Relaxed surfaces of SbTeBr (P3m1)

Miller indices refer to the conventional cell with roughly a = 4.2 Å, c = 6.5 Å. A slab's termination, or an adsorbate's site, needn't be the most stable one. Unless it was free, the lattice is the bulk crystal's, which may come from another functional.

A (0001) slab (2 Br, 2 Sb and 2 Te atoms), relaxed in r2SCAN+rVV10 with the first 2 atoms held:
6
Lattice="4.1795 0 0 -2.0898 3.6196 0 0 0 24.426" pbc="T T F"
Br 0 2.413 10.714
Te 2.09 1.207 13.712
Te 2.09 1.207 7.188
Sb 0 0 8.903
Sb 0 0 15.432
Br 0 2.413 17.235

A (11-20) slab (16 Br, 16 Sb and 16 Te atoms), relaxed in r2SCAN+rVV10 with the first 18 atoms held:
48
Lattice="9.7771 0 0 0.9429 9.7315 0 0 0 30.9981" pbc="T T F"
Te 7.723 0.468 13.409
Sb 2.667 2.447 13.409
Br 7.495 4.309 13.409
Te 3.306 5.333 13.409
Sb 8.027 7.313 13.409
Br 3.078 9.175 13.409
Sb 9.764 0.014 15.499
Br 4.815 1.876 15.499
Te 0.626 2.901 15.499
Sb 5.347 4.88 15.499
Br 10.175 6.742 15.499
Te 5.986 7.766 15.499
Te 7.723 0.468 17.589
Sb 2.667 2.447 17.589
Br 7.495 4.309 17.589
Te 3.306 5.333 17.589
Sb 8.027 7.313 17.589
Br 3.078 9.175 17.589
Br 9.847 6.866 7.042
Te 0.75 3.121 7.132
Sb 9.714 0.453 7.186
Br 2.798 9.187 8.592
Br 7.425 4.535 9.041
Sb 8.01 7.204 8.985
Sb 2.621 2.791 9.185
Te 7.756 0.588 9.27
Te 3.308 5.471 9.251
Br 9.848 6.716 10.746
Sb 5.3 4.946 11.224
Sb 9.721 0.155 11.346
Br 4.777 1.863 11.393
Te 0.617 2.95 11.358
Te 5.992 7.761 11.359
Te 0.632 2.895 19.639
Br 10.137 6.728 19.606
Te 5.977 7.816 19.64
Sb 5.304 5.02 19.652
Sb 9.717 0.081 19.774
Br 4.488 1.85 20.252
Te 7.725 0.605 21.747
Te 3.339 5.454 21.728
Sb 7.981 7.657 21.813
Sb 2.65 2.338 22.013
Br 3.008 9.4 21.958
Br 7.215 4.321 22.406
Sb 5.297 5.318 23.812
Te 6.11 7.987 23.866
Br 4.488 2 23.956

A (10-13) slab (9 Br, 9 Sb and 9 Te atoms), relaxed in r2SCAN+rVV10 with the first 15 atoms held:
27
Lattice="4.1795 0 0 2.0898 12.6924 0 0 0 33.5799" pbc="T T F"
Te 4.18 3.846 12.762
Sb 4.18 6.795 12.974
Br 4.18 9.826 13.321
Te 2.09 0.75 14.636
Sb 2.09 3.698 14.848
Br 2.09 6.729 15.196
Te 2.09 10.346 16.51
Sb 4.18 0.602 16.722
Br 4.18 3.633 17.07
Te 4.18 7.249 18.384
Sb 4.18 10.198 18.596
Br 2.09 0.536 18.944
Te 2.09 4.152 20.258
Sb 2.09 7.101 20.47
Br 2.09 10.132 20.818
Te 4.18 0.118 6.784
Sb 2.09 0.205 8.701
Te 4.18 10.038 9.047
Te 2.09 6.951 10.917
Sb 2.09 10.043 11.136
Br 4.18 0.146 11.327
Te 4.179 1.057 21.945
Sb 4.179 3.884 22.274
Br 4.179 6.986 22.633
Sb 2.089 0.554 24.063
Br 2.089 3.042 24.755
Br 4.179 0.192 26.021

A (01-13) slab (9 Br, 9 Sb and 9 Te atoms), relaxed in r2SCAN+rVV10 with the first 13 atoms held:
27
Lattice="4.1795 0 0 -2.0898 12.6924 0 0 0 31.0811" pbc="T T F"
Sb 0 6.183 11.861
Te 2.09 4.267 12.697
Br 0 11.279 12.762
Sb 2.09 9.28 13.735
Br 0 1.683 14.636
Te 0 7.364 14.571
Sb 0 12.376 15.609
Te 2.09 10.46 16.445
Br 2.09 4.78 16.51
Sb 0 2.781 17.483
Te 2.09 0.864 18.319
Br 0 7.876 18.384
Sb 2.09 5.877 19.357
Br 2.09 2.183 7.214
Sb 2.09 12.487 8.211
Br 0 5.261 9.044
Te 0 10.724 8.957
Sb 2.09 3.157 9.755
Te 0 1.268 10.687
Br 2.09 8.303 10.996
Te 0 4.008 20.245
Br 2.09 11.484 20.702
Sb 0 8.984 21.217
Te 2.09 7.173 22.056
Br 2.09 1.438 22.418
Sb 2.09 12.231 23.192
Te 0 10.205 23.884
